Relaxed point defects in PbCN2 (R-3m)

Each is one defect in a periodic cell, named by the atoms that it adds and removes. Nearby atoms may have rearranged, and its site needn't be the most stable one. Unless it was free, the lattice is the bulk crystal's, which may come from another functional.

One N vacancy (C12N23Pb12, charge +1), loosely relaxed in r2SCAN+rVV10:
47
Lattice="7.8669 -2.271 5.0919 7.8669 2.271 -5.0919 1.9667 10.2194 0" pbc="T T T"
Pb 9.827 12.434 -5.049
N 7.991 11.085 -3.801
N 7.883 4.509 -3.741
N 9.942 8.013 -3.683
C 7.891 11.164 -2.565
C 7.874 4.481 -2.508
C 11.587 4.549 -2.531
C 5.827 8.158 -2.507
C 9.835 8.16 -2.47
C 11.828 11.153 -2.535
N 9.921 0.942 -1.305
N 2.069 1.097 -1.261
N 5.83 1.071 -1.347
N 4.096 4.322 -1.302
N 11.637 4.305 -1.322
N 7.864 4.459 -1.27
N 5.907 8.168 -1.27
N 13.981 8.197 -1.32
N 13.615 1.155 -1.214
N 9.717 8.251 -1.235
Pb 1.963 3.417 -0.019
Pb 13.759 3.42 -0.025
Pb 3.936 6.795 -0.01
Pb 11.776 6.819 -0.025
Pb 15.733 6.831 -0.031
Pb 7.867 6.863 -0.015
Pb 3.944 0.014 0.069
Pb 7.856 -0.01 0.092
Pb 11.821 -0.011 0.074
Pb 5.898 3.405 0.059
Pb 9.833 3.391 0.058
N 9.943 5.66 1.243
N 5.846 5.728 1.323
N 3.896 8.904 1.319
N 3.721 2.523 1.351
N 12.019 2.514 1.365
N 13.626 5.841 1.357
N 11.615 8.831 1.386
N 7.985 8.916 1.429
C 7.87 2.491 2.024
C 9.829 5.713 2.478
C 5.978 5.837 2.548
C 12.017 2.285 2.577
C 11.764 8.927 2.606
C 7.847 9.001 2.648
N 7.847 2.191 3.167
N 9.714 5.76 3.701

One interstitial N atom (C12N25Pb12, charge -1), loosely relaxed in r2SCAN+rVV10:
49
Lattice="7.8669 -2.271 5.0919 7.8669 2.271 -5.0919 1.9667 10.2194 0" pbc="T T T"
N 7.852 4.304 -3.771
N 9.696 8.178 -3.775
N 7.93 11.173 -3.823
N 11.665 11.37 -3.819
C 7.858 4.588 -2.574
C 8.002 11.09 -2.598
C 11.611 11.194 -2.602
C 6.107 8.066 -2.503
C 9.734 8.108 -2.534
N 6.074 0.837 -1.362
N 9.627 0.821 -1.375
N 3.074 4.813 -1.386
N 7.862 4.867 -1.379
N 12.639 4.856 -1.367
N 13.439 8.004 -1.38
N 13.857 1.559 -1.331
N 6.061 7.93 -1.279
N 9.797 8.002 -1.315
Pb 5.913 3.428 -0.282
Pb 9.837 3.402 -0.317
Pb 15.751 6.785 -0.086
Pb 13.682 10.218 -0.063
Pb 3.958 0.036 -0.028
Pb 3.88 6.776 -0.015
Pb 11.858 6.835 -0.007
Pb 7.853 0.14 0.139
Pb 7.881 6.819 0.117
Pb 1.99 3.394 0.252
Pb 13.705 3.409 0.276
N 7.868 2.522 0.654
N 4.762 2.018 1.331
N 10.966 1.974 1.313
N 9.775 5.23 1.296
N 6.082 5.308 1.337
N 13.981 5.91 1.36
N 12.207 9.012 1.354
N 7.379 9.074 1.409
N 7.87 2.624 1.994
C 9.949 -0.975 2.531
C 4.774 2.301 2.529
C 10.947 2.257 2.51
C 10.009 5.42 2.485
C 5.812 5.496 2.521
C 5.684 -0.889 2.585
C 7.856 2.101 3.082
N 9.626 -0.783 3.703
N 10.216 5.694 3.674
N 7.853 1.915 4.328
Pb 9.837 7.997 4.939
